Relaxed structures from a DFT study of C on Ge's site at the 30° Shockley partial in Ge (Fd-3m)

They can include metastable forms and reference structures, such as a clean host or a free molecule. Learned potentials proposed many of the starting structures, and made any amorphous part.

The defect in the dipole's cell (CGe575, charge -1, net moment 0.4 μB), relaxed in r2SCAN:
576
Lattice="21.4749 -19.7064 0.976 20.3655 19.7064 -0.8394 0 0 16.0607" pbc="T T T"
Ge 12.516 9.425 -0.337
Ge 28.774 10.254 -0.282
Ge 17.227 6.147 -0.161
Ge 26.499 6.963 -0.192
Ge 26.475 9.413 -0.199
Ge 14.855 10.24 -0.211
Ge 14.881 12.711 -0.188
Ge 21.953 2.861 -0.052
Ge 17.284 3.687 -0.091
Ge 24.258 3.687 -0.082
Ge 24.194 6.141 -0.137
Ge 19.548 6.962 -0.134
Ge 19.527 9.422 -0.149
Ge 21.847 10.237 -0.145
Ge 21.853 12.696 -0.114
Ge 17.218 13.531 -0.127
Ge 24.169 13.515 -0.142
Ge 24.203 15.972 -0.072
Ge 17.274 15.996 -0.048
Ge 19.615 16.816 -0.018
Ge 19.75 -0.419 0.087
Ge 15.202 0.404 0.076
Ge 22.049 0.404 0.064
Ge 12.936 -0.431 0.159
Ge 12.972 -2.903 0.29
Ge 26.898 -2.856 0.262
Ge 29.335 -6.939 0.422
Ge 10.752 -6.31 0.459
Ge 31.669 -6.076 0.527
Ge 10.744 -3.901 0.461
Ge 31.681 -3.575 0.459
Ge 8.412 -7.022 0.584
Ge 6.141 -2.895 0.704
Ge 34.048 -2.801 0.876
Ge 6.2 -0.411 0.879
Ge 3.943 0.428 0.978
Ge 41.28 -0.417 1.107
Ge 38.992 0.424 1.167
Ge 4.224 2.887 1.2
Ge 34.271 -0.339 1.322
Ge 6.594 3.687 1.278
Ge 34.559 3.77 1.401
Ge 6.647 6.155 1.367
Ge 34.579 6.2 1.536
Ge 8.996 6.943 1.579
Ge 11.347 10.276 1.641
Ge 32.262 3.015 1.713
Ge 13.713 6.137 1.749
Ge 29.962 7.011 1.667
Ge 29.949 9.447 1.691
Ge 9.6 -0.655 1.798
Ge 11.435 2.809 1.756
Ge 13.757 3.67 1.839
Ge 27.755 3.704 1.835
Ge 27.674 6.156 1.801
Ge 16.042 6.962 1.831
Ge 16.031 9.427 1.81
Ge 25.316 10.228 1.819
Ge 25.315 12.678 1.845
Ge 18.466 2.862 1.94
Ge 25.451 2.871 1.915
Ge 20.778 3.682 1.944
Ge 20.716 6.139 1.883
Ge 23.03 6.956 1.872
Ge 23.005 9.411 1.859
Ge 18.359 10.245 1.856
Ge 18.373 12.709 1.885
Ge 20.701 13.522 1.904
Ge 30.099 -0.385 2.013
Ge 25.562 0.415 2.015
Ge 20.749 15.982 1.981
Ge 23.072 16.81 1.96
Ge 21.03 -15.986 2.147
Ge 16.291 -0.423 2.136
Ge 23.261 -0.414 2.059
Ge 11.75 0.382 2.14
Ge 18.591 0.406 2.093
Ge 18.684 -16.811 2.156
Ge 21.129 -13.529 2.245
Ge 21.073 -3.69 2.207
Ge 16.423 -2.88 2.225
Ge 23.386 -2.869 2.211
Ge 16.52 -12.692 2.302
Ge 23.458 -12.71 2.262
Ge 16.525 -10.244 2.331
Ge 23.476 -10.248 2.292
Ge 18.835 -9.421 2.292
Ge 25.807 -9.433 2.341
Ge 18.814 -6.967 2.279
Ge 25.8 -6.968 2.32
Ge 14.175 -6.173 2.345
Ge 21.128 -6.147 2.267
Ge 14.131 -3.718 2.293
Ge 28.091 -3.675 2.314
Ge 11.912 -9.5 2.433
Ge 28.129 -6.141 2.402
Ge 9.584 -3.014 2.436
Ge 30.41 -2.812 2.395
Ge 32.245 0.659 2.354
Ge 30.494 -10.276 2.508
Ge 11.893 -7.051 2.468
Ge 32.844 -6.942 2.57
Ge 7.257 -6.216 2.611
Ge 7.277 -3.778 2.657
Ge 35.19 -6.148 2.78
Ge 7.574 0.374 2.802
Ge 35.238 -3.676 2.87
Ge 37.608 -2.888 2.953
Ge 2.821 -0.423 2.977
Ge 0.534 0.418 3.037
Ge 37.89 -0.431 3.174
Ge 35.637 0.412 3.264
Ge 7.793 2.824 3.267
Ge 35.691 2.893 3.399
Ge 10.176 6.081 3.622
Ge 33.432 7.008 3.566
Ge 10.167 3.584 3.691
Ge 31.103 3.895 3.688
Ge 31.093 6.299 3.69
Ge 12.511 6.941 3.728
Ge 12.516 9.427 3.679
Ge 28.793 10.238 3.73
Ge 26.51 6.968 3.818
Ge 26.483 9.418 3.813
Ge 14.851 10.251 3.804
Ge 14.871 12.727 3.83
Ge 14.956 2.854 3.89
Ge 28.878 2.896 3.861
Ge 17.281 3.679 3.929
Ge 24.274 3.685 3.925
Ge 17.222 6.14 3.856
Ge 24.205 6.14 3.875
Ge 19.544 6.96 3.883
Ge 19.526 9.422 3.867
Ge 21.848 10.238 3.871
Ge 21.86 12.698 3.9
Ge 17.213 13.526 3.9
Ge 24.179 13.516 3.871
Ge 24.223 15.976 3.938
Ge 28.91 0.426 3.994
Ge 21.967 2.864 3.957
Ge 17.267 15.987 3.987
Ge 19.604 16.812 4.007
Ge 19.802 -0.413 4.089
Ge 26.646 -0.411 4.077
Ge 15.078 0.4 4.125
Ge 22.102 0.409 4.066
Ge 22.178 -16.815 4.153
Ge 17.621 -15.975 4.222
Ge 24.529 -15.988 4.182
Ge 17.598 -3.696 4.233
Ge 24.564 -3.694 4.243
Ge 19.901 -2.869 4.204
Ge 12.77 -0.459 4.237
Ge 17.666 -13.52 4.292
Ge 24.612 -13.527 4.272
Ge 19.981 -12.701 4.264
Ge 26.955 -12.717 4.34
Ge 19.992 -10.243 4.296
Ge 15.369 -9.423 4.349
Ge 22.312 -9.426 4.298
Ge 15.348 -6.974 4.342
Ge 22.294 -6.968 4.285
Ge 24.616 -6.153 4.312
Ge 17.653 -6.15 4.288
Ge 12.975 -2.907 4.311
Ge 26.879 -2.86 4.282
Ge 13.072 -10.269 4.431
Ge 26.984 -10.246 4.363
Ge 29.336 -6.945 4.436
Ge 29.324 -9.43 4.487
Ge 10.709 -6.189 4.476
Ge 31.674 -6.087 4.538
Ge 10.69 -3.723 4.489
Ge 31.691 -3.593 4.469
Ge 8.41 -7.022 4.599
Ge 6.183 -2.924 4.71
Ge 6.393 -0.457 4.824
Ge 34.078 -2.843 4.884
Ge 4.088 0.408 4.942
Ge 32.312 0.646 4.92
Ge 41.221 -0.423 5.174
Ge 38.935 0.417 5.248
Ge 4.224 2.879 5.2
Ge 34.451 -0.407 5.254
Ge 6.595 3.676 5.272
Ge 6.654 6.147 5.371
Ge 34.589 3.774 5.481
Ge 34.594 6.21 5.546
Ge 32.294 2.997 5.593
Ge 9 6.94 5.588
Ge 29.953 7.025 5.736
Ge 29.945 9.459 5.737
Ge 11.345 10.275 5.657
Ge 11.405 2.79 5.785
Ge 13.703 6.125 5.768
Ge 27.664 6.16 5.825
Ge 16.035 6.954 5.845
Ge 16.029 9.421 5.82
Ge 25.318 10.223 5.835
Ge 30.269 -0.362 5.92
Ge 13.739 3.652 5.858
Ge 27.711 3.708 5.868
Ge 20.721 6.14 5.896
Ge 23.034 6.954 5.883
Ge 23.006 9.409 5.873
Ge 18.359 10.24 5.873
Ge 18.378 12.703 5.903
Ge 25.311 12.673 5.866
Ge 20.706 13.521 5.917
Ge 18.479 2.864 5.954
Ge 25.422 2.87 5.951
Ge 20.793 3.683 5.959
Ge 20.757 15.981 5.993
Ge 23.083 16.811 5.968
Ge 16.33 -0.421 6.102
Ge 23.233 -0.417 6.11
Ge 18.622 0.409 6.076
Ge 25.524 0.414 6.084
Ge 18.737 -16.817 6.217
Ge 21.061 -15.984 6.193
Ge 21.069 -3.691 6.226
Ge 16.431 -2.877 6.233
Ge 23.38 -2.871 6.23
Ge 21.125 -13.525 6.266
Ge 16.531 -12.68 6.316
Ge 23.453 -12.703 6.282
Ge 16.527 -10.233 6.347
Ge 23.479 -10.241 6.31
Ge 18.837 -9.418 6.31
Ge 18.813 -6.964 6.3
Ge 25.807 -6.959 6.335
Ge 21.125 -6.147 6.287
Ge 14.139 -3.715 6.316
Ge 28.107 -3.659 6.324
Ge 11.577 0.355 6.263
Ge 11.9 -9.465 6.443
Ge 25.811 -9.426 6.359
Ge 11.891 -7.03 6.444
Ge 14.182 -6.169 6.357
Ge 28.14 -6.131 6.412
Ge 30.439 -2.796 6.396
Ge 30.493 -10.279 6.522
Ge 32.838 -6.944 6.592
Ge 7.251 -6.223 6.632
Ge 9.555 -3.013 6.586
Ge 7.255 -3.787 6.704
Ge 35.18 -6.146 6.812
Ge 35.222 -3.671 6.916
Ge 2.89 -0.42 6.938
Ge 7.391 0.408 6.926
Ge 37.584 -2.879 6.98
Ge 0.601 0.42 7.013
Ge 37.738 -0.411 7.244
Ge 9.531 -0.656 7.257
Ge 7.758 2.844 7.295
Ge 35.44 0.46 7.367
Ge 35.652 2.921 7.52
Ge 10.167 6.085 7.64
Ge 33.435 7.011 7.573
Ge 10.149 3.591 7.709
Ge 31.16 3.714 7.677
Ge 31.14 6.173 7.691
Ge 12.506 6.941 7.744
Ge 12.516 9.425 7.692
Ge 26.5 6.961 7.842
Ge 26.478 9.411 7.834
Ge 14.855 10.239 7.816
Ge 28.776 10.257 7.751
Ge 14.882 12.71 7.838
Ge 14.971 2.853 7.9
Ge 28.879 2.898 7.871
Ge 17.287 3.687 7.939
Ge 17.228 6.147 7.869
Ge 24.195 6.14 7.896
Ge 19.55 6.962 7.898
Ge 19.528 9.422 7.884
Ge 21.849 10.236 7.886
Ge 21.854 12.695 7.917
Ge 17.217 13.533 7.912
Ge 24.17 13.514 7.888
Ge 29.085 0.452 7.95
Ge 21.963 2.862 7.986
Ge 24.272 3.687 7.962
Ge 17.271 15.999 8
Ge 24.204 15.972 7.958
Ge 19.614 16.818 8.016
Ge 19.754 -0.416 8.12
Ge 26.777 -0.407 8.061
Ge 15.203 0.404 8.107
Ge 22.055 0.406 8.097
Ge 22.197 -16.815 8.191
Ge 24.545 -15.99 8.203
Ge 19.893 -2.871 8.223
Ge 12.937 -0.432 8.19
Ge 17.602 -15.976 8.251
Ge 17.656 -13.519 8.315
Ge 24.62 -13.528 8.282
Ge 19.975 -12.702 8.285
Ge 26.963 -12.724 8.349
Ge 19.993 -10.244 8.312
Ge 22.313 -9.425 8.316
Ge 22.3 -6.965 8.3
Ge 17.642 -6.149 8.307
Ge 24.623 -6.147 8.327
Ge 17.59 -3.693 8.251
Ge 24.571 -3.686 8.256
Ge 12.973 -2.904 8.322
Ge 26.893 -2.861 8.294
Ge 13.055 -10.251 8.448
Ge 26.986 -10.25 8.377
Ge 15.363 -9.429 8.368
Ge 15.337 -6.979 8.362
Ge 29.323 -9.43 8.501
Ge 29.331 -6.943 8.453
Ge 10.757 -6.319 8.501
Ge 10.747 -3.908 8.498
Ge 31.676 -3.581 8.492
Ge 8.413 -7.02 8.615
Ge 31.667 -6.081 8.558
Ge 6.142 -2.896 8.735
Ge 34.044 -2.803 8.928
Ge 6.201 -0.412 8.908
Ge 3.944 0.428 9.008
Ge 41.28 -0.415 9.149
Ge 38.992 0.428 9.212
Ge 4.225 2.887 9.227
Ge 6.596 3.686 9.305
Ge 34.278 -0.34 9.41
Ge 6.647 6.154 9.396
Ge 34.559 3.779 9.62
Ge 34.578 6.208 9.565
Ge 8.996 6.942 9.608
Ge 32.254 3.02 9.734
Ge 29.959 7.017 9.697
Ge 29.948 9.452 9.726
Ge 11.347 10.273 9.671
Ge 9.601 -0.657 9.826
Ge 11.435 2.809 9.784
Ge 13.713 6.137 9.778
Ge 27.675 6.155 9.837
Ge 16.031 9.427 9.838
Ge 25.317 10.228 9.85
Ge 13.757 3.67 9.867
Ge 27.767 3.703 9.915
Ge 20.717 6.138 9.915
Ge 16.042 6.961 9.86
Ge 23.031 6.956 9.904
Ge 23.005 9.411 9.89
Ge 18.359 10.245 9.888
Ge 18.373 12.71 9.92
Ge 25.316 12.678 9.876
Ge 20.701 13.523 9.935
Ge 18.466 2.862 9.972
Ge 25.461 2.87 9.972
Ge 20.78 3.681 9.977
Ge 20.749 15.983 10.013
Ge 23.073 16.809 9.991
Ge 23.266 -0.414 10.094
Ge 30.103 -0.386 10.052
Ge 18.591 0.406 10.124
Ge 25.569 0.414 10.053
Ge 21.035 -15.986 10.224
Ge 21.074 -3.689 10.24
Ge 23.387 -2.869 10.244
Ge 16.29 -0.423 10.168
Ge 11.75 0.383 10.169
Ge 18.689 -16.809 10.261
Ge 21.13 -13.528 10.28
Ge 16.522 -12.69 10.345
Ge 23.458 -12.71 10.294
Ge 23.476 -10.248 10.326
Ge 18.836 -9.42 10.324
Ge 18.815 -6.966 10.311
Ge 21.128 -6.146 10.3
Ge 14.131 -3.717 10.326
Ge 28.088 -3.675 10.345
Ge 16.424 -2.88 10.259
Ge 16.526 -10.242 10.364
Ge 25.807 -9.433 10.373
Ge 25.799 -6.967 10.352
Ge 14.175 -6.173 10.382
Ge 28.128 -6.142 10.433
Ge 30.407 -2.814 10.426
Ge 32.243 0.672 10.39
Ge 30.493 -10.278 10.538
Ge 11.915 -9.503 10.511
Ge 11.894 -7.053 10.524
Ge 9.585 -3.014 10.467
Ge 32.843 -6.947 10.601
Ge 7.257 -6.217 10.644
Ge 7.278 -3.779 10.688
Ge 35.193 -6.163 10.81
Ge 7.575 0.373 10.832
Ge 35.238 -3.698 10.9
Ge 37.587 -2.855 10.988
Ge 2.827 -0.425 11.009
Ge 0.543 0.421 11.072
Ge 37.861 -0.382 11.219
Ge 7.797 2.824 11.294
Ge 35.609 0.499 11.376
Ge 33.455 6.92 11.636
Ge 10.17 3.584 11.718
Ge 10.176 6.081 11.652
Ge 31.093 6.301 11.715
Ge 12.516 9.426 11.709
Ge 35.535 3.027 11.773
Ge 31.193 3.904 11.756
Ge 12.511 6.941 11.758
Ge 26.481 9.419 11.846
Ge 14.854 10.246 11.834
Ge 28.792 10.236 11.766
Ge 14.953 2.854 11.919
Ge 28.947 2.895 11.932
Ge 17.22 6.141 11.886
Ge 24.206 6.139 11.908
Ge 19.543 6.959 11.914
Ge 26.512 6.969 11.853
Ge 19.526 9.42 11.897
Ge 21.847 10.238 11.901
Ge 14.874 12.72 11.86
Ge 21.86 12.698 11.929
Ge 17.209 13.54 11.929
Ge 24.179 13.516 11.901
Ge 28.929 0.427 12.037
Ge 21.963 2.862 11.993
Ge 17.277 3.679 11.958
Ge 24.269 3.684 11.965
Ge 17.256 16.009 12.016
Ge 24.224 15.975 11.968
Ge 19.601 16.816 12.036
Ge 19.8 -0.416 12.121
Ge 26.659 -0.406 12.114
Ge 22.099 0.407 12.097
Ge 22.211 -16.814 12.199
Ge 24.552 -15.986 12.22
Ge 19.898 -2.873 12.236
Ge 15.076 0.4 12.155
Ge 17.547 -15.965 12.323
Ge 17.673 -13.521 12.333
Ge 24.618 -13.525 12.303
Ge 19.986 -12.7 12.297
Ge 19.99 -10.245 12.328
Ge 22.31 -9.425 12.331
Ge 22.295 -6.967 12.317
Ge 17.65 -6.158 12.321
Ge 24.617 -6.15 12.344
Ge 17.596 -3.702 12.265
Ge 24.567 -3.691 12.275
Ge 12.974 -2.905 12.343
Ge 26.883 -2.855 12.314
Ge 12.768 -0.458 12.267
Ge 26.958 -12.716 12.37
Ge 26.985 -10.245 12.394
Ge 15.365 -9.437 12.384
Ge 15.345 -6.984 12.377
Ge 13.091 -10.331 12.497
Ge 29.323 -9.432 12.518
Ge 29.333 -6.949 12.467
Ge 10.706 -6.183 12.517
Ge 10.688 -3.717 12.524
Ge 31.68 -3.607 12.498
Ge 8.41 -7.024 12.632
Ge 31.669 -6.097 12.57
Ge 6.184 -2.924 12.74
Ge 34.066 -2.889 12.907
Ge 6.397 -0.458 12.855
Ge 4.094 0.408 12.973
Ge 32.378 0.718 12.954
Ge 41.226 -0.42 13.205
Ge 4.246 2.878 13.232
Ge 34.438 -0.474 13.279
Ge 38.946 0.434 13.282
Ge 6.609 3.677 13.303
Ge 6.656 6.148 13.401
C 34.568 3.781 13.525
Ge 32.615 3.104 13.592
Ge 34.586 5.859 13.563
Ge 9.002 6.94 13.619
Ge 11.346 10.273 13.689
Ge 11.404 2.792 13.816
Ge 13.702 6.125 13.799
Ge 29.963 7.015 13.772
Ge 29.946 9.45 13.769
Ge 13.738 3.653 13.888
Ge 27.725 3.708 13.9
Ge 20.719 6.139 13.926
Ge 27.67 6.16 13.856
Ge 16.035 6.954 13.877
Ge 23.032 6.956 13.913
Ge 16.028 9.421 13.852
Ge 23.004 9.41 13.903
Ge 18.358 10.241 13.9
Ge 25.315 10.226 13.865
Ge 18.377 12.705 13.926
Ge 25.309 12.674 13.896
Ge 20.705 13.522 13.946
Ge 30.313 -0.309 13.956
Ge 18.471 2.863 13.983
Ge 25.431 2.867 13.982
Ge 20.783 3.682 13.987
Ge 20.758 15.981 14.02
Ge 23.084 16.811 13.997
Ge 16.328 -0.423 14.132
Ge 23.23 -0.421 14.14
Ge 18.618 0.408 14.105
Ge 25.521 0.412 14.114
Ge 21.081 -15.976 14.223
Ge 18.759 -16.801 14.251
Ge 21.136 -13.519 14.297
Ge 16.473 -12.776 14.346
Ge 23.462 -12.697 14.312
Ge 23.484 -10.235 14.341
Ge 18.807 -9.461 14.341
Ge 18.796 -6.996 14.33
Ge 21.112 -6.163 14.317
Ge 14.137 -3.718 14.346
Ge 21.062 -3.703 14.257
Ge 16.429 -2.88 14.264
Ge 23.375 -2.877 14.261
Ge 11.577 0.357 14.294
Ge 16.484 -10.301 14.377
Ge 25.816 -9.418 14.39
Ge 25.816 -6.949 14.366
Ge 14.18 -6.173 14.387
Ge 28.15 -6.115 14.443
Ge 28.124 -3.637 14.353
Ge 30.462 -2.761 14.425
Ge 11.903 -9.48 14.475
Ge 11.892 -7.04 14.474
Ge 30.494 -10.28 14.553
Ge 32.837 -6.946 14.623
Ge 9.551 -3.004 14.616
Ge 7.249 -6.223 14.663
Ge 7.254 -3.787 14.735
Ge 35.183 -6.158 14.842
Ge 35.223 -3.689 14.94
Ge 37.569 -2.852 15.008
Ge 2.896 -0.422 14.967
Ge 0.611 0.422 15.04
Ge 7.389 0.411 14.958
Ge 35.496 3.034 15.21
Ge 9.529 -0.65 15.29
Ge 37.709 -0.37 15.262
Ge 35.397 0.519 15.321
Ge 7.76 2.846 15.33
Ge 33.461 6.919 15.561
Ge 10.151 3.591 15.742
Ge 31.258 3.702 15.665
Ge 10.167 6.085 15.672
Ge 31.15 6.155 15.729
Ge 12.506 6.941 15.775
Ge 14.968 2.854 15.931
Ge 28.941 2.902 15.868
Ge 29.087 0.457 15.976
Ge 26.777 -0.403 16.088
Ge 22.224 -16.813 16.209
Ge 17.528 -15.97 16.216
Ge 24.564 -15.987 16.228
Ge 17.662 -13.524 16.337
Ge 24.625 -13.526 16.312
Ge 19.978 -12.702 16.312
Ge 19.99 -10.247 16.342
Ge 22.311 -9.424 16.344
Ge 22.3 -6.965 16.329
Ge 17.638 -6.159 16.335
Ge 17.588 -3.7 16.28
Ge 24.575 -3.685 16.285
Ge 19.89 -2.875 16.252
Ge 26.966 -12.721 16.38
Ge 13.07 -10.315 16.446
Ge 26.989 -10.247 16.407
Ge 15.358 -9.446 16.393
Ge 15.334 -6.991 16.389
Ge 24.624 -6.145 16.356
Ge 29.326 -9.426 16.531
